Relaxed structures: Fm-3m Ca(100) on Fm-3m HfN(100)

5 cells of Ca(100) on 8 of HfN(100), with [031] along [001]; the film is strained by +2.8% and +2.8% in the plane and −4.9% along its normal. The learned potential PET-MAD placed the film on the substrate, for up to three pairs of terminations. DFT then relaxed up to 6 Å on each side of the interface, with the rest of the substrate held and the rest of the film rigid, and the same atoms of each slab alone.

The interface (Ca25Hf48N48), relaxed in r2SCAN+rVV10:
121
Lattice="6.3839 6.3839 0 -6.3839 6.3839 0 0 0 38.4" pbc="T T F"
N -3.185 3.192 6.782
N 0.007 3.192 6.782
N -6.377 6.384 6.782
N -3.185 6.384 6.782
N 0.007 6.384 6.782
N 3.198 6.384 6.782
N -3.185 9.576 6.782
N 0.007 9.576 6.782
Hf -1.591 1.596 6.983
Hf -4.783 4.788 6.983
Hf -1.591 4.788 6.983
Hf 1.601 4.788 6.983
Hf -4.783 7.98 6.983
Hf -1.591 7.98 6.983
Hf 1.601 7.98 6.983
Hf -1.591 11.172 6.983
N -1.592 1.595 9.121
Hf -3.19 3.191 9.142
Hf 0.002 3.191 9.142
N -4.784 4.787 9.121
N -1.592 4.787 9.121
N 1.6 4.787 9.121
Hf -6.382 6.383 9.142
Hf -3.19 6.383 9.142
Hf 0.002 6.383 9.142
Hf 3.194 6.383 9.142
N -4.784 7.979 9.121
N -1.592 7.979 9.121
N 1.6 7.979 9.121
Hf -3.19 9.575 9.142
Hf 0.002 9.575 9.142
N -1.592 11.171 9.121
N 0 0 11.394
Hf -1.596 1.596 11.394
Hf 1.596 1.596 11.394
N -3.192 3.192 11.394
N 0 3.192 11.394
N 3.192 3.192 11.394
Hf -4.788 4.788 11.394
Hf -1.596 4.788 11.394
Hf 1.596 4.788 11.394
Hf 4.788 4.788 11.394
N -3.192 6.384 11.394
N 0 6.384 11.394
N 3.192 6.384 11.394
Hf -1.596 7.98 11.394
Hf 1.596 7.98 11.394
N 0 9.576 11.394
N -1.598 4.793 13.556
N 1.6 4.787 13.56
N -4.784 7.977 13.581
N -1.597 7.987 13.592
N 1.588 7.986 13.583
N 4.788 7.977 13.556
N -1.59 11.166 13.588
N 1.589 11.17 13.59
Hf -0.006 0.01 13.684
Hf -3.173 3.192 13.677
Hf -0.012 3.201 13.67
Hf 3.179 3.203 13.688
Hf -3.188 6.373 13.687
Hf -0.001 6.364 13.678
Hf 3.193 6.386 13.677
Hf 0.004 9.577 13.703
Hf -1.62 4.81 15.81
Hf 1.604 4.8 15.816
Hf 4.787 7.963 15.807
Hf -4.774 7.987 15.865
Hf -1.595 7.997 15.896
Hf 1.578 7.976 15.873
Hf -1.575 11.149 15.885
Hf 1.59 11.158 15.884
N -0.007 3.199 15.955
N 3.185 3.2 16.016
N -6.376 6.389 15.998
N -3.201 6.391 16.003
N -0.007 6.38 16.005
N 3.198 6.381 15.979
N 0.01 9.567 16.04
N 3.194 9.563 15.996
Hf -0.04 3.226 18.048
Hf 0.015 0.032 18.141
N -1.582 1.598 18.07
Hf -3.148 3.15 18.125
N -1.612 4.781 18.095
N 1.578 4.795 18.09
Hf -0.019 6.339 18.146
Hf -3.202 6.389 18.142
Hf 3.208 6.381 18.096
N 1.568 1.638 18.174
Hf 3.158 3.227 18.181
N -4.759 4.774 18.186
N 1.61 7.937 18.183
N -1.611 7.977 18.188
Hf 0.028 9.55 18.227
N -1.582 11.184 18.204
Ca 1.101 2.007 20.824
Ca -4.311 4.696 20.848
Ca 4.886 5.086 20.853
Ca 1.718 7.411 20.855
Ca -1.787 7.884 20.863
Ca -0.897 5.275 23.381
Ca 4.28 7.98 23.521
Ca 2.806 4.079 23.643
Ca 0.3 9.269 23.731
Ca -4.715 6.641 23.862
Ca 0.35 2.822 26.256
Ca -3.48 4.098 26.256
Ca 1.627 6.652 26.256
Ca -2.203 7.929 26.256
Ca -0.927 11.759 26.256
Ca 2.904 4.095 28.895
Ca -0.927 5.372 28.895
Ca -4.757 6.648 28.895
Ca 4.18 7.925 28.895
Ca 0.35 9.202 28.895
Ca 0.353 2.816 31.489
Ca -3.477 4.093 31.489
Ca 1.63 6.647 31.489
Ca -2.2 7.924 31.489
Ca -0.924 11.754 31.489

The strained slab of Fm-3m Ca(100) alone (Ca25), relaxed in r2SCAN+rVV10:
25
Lattice="6.3839 6.3839 0 -6.3839 6.3839 0 0 0 24" pbc="T T F"
Ca 0.367 2.812 6.778
Ca -3.463 4.095 6.775
Ca 1.639 6.647 6.779
Ca -2.189 7.925 6.778
Ca -0.912 11.752 6.779
Ca 2.913 4.096 9.358
Ca -0.916 5.37 9.358
Ca -4.747 6.647 9.358
Ca 4.19 7.925 9.357
Ca 0.361 9.2 9.357
Ca 0.361 2.821 11.992
Ca -3.47 4.098 11.992
Ca 1.637 6.652 11.992
Ca -2.193 7.929 11.992
Ca -0.916 11.759 11.992
Ca 2.914 4.094 14.63
Ca -0.916 5.371 14.63
Ca -4.746 6.648 14.63
Ca 4.191 7.925 14.63
Ca 0.361 9.201 14.63
Ca 0.364 2.816 17.224
Ca -3.467 4.093 17.224
Ca 1.64 6.646 17.224
Ca -2.19 7.923 17.224
Ca -0.913 11.754 17.224
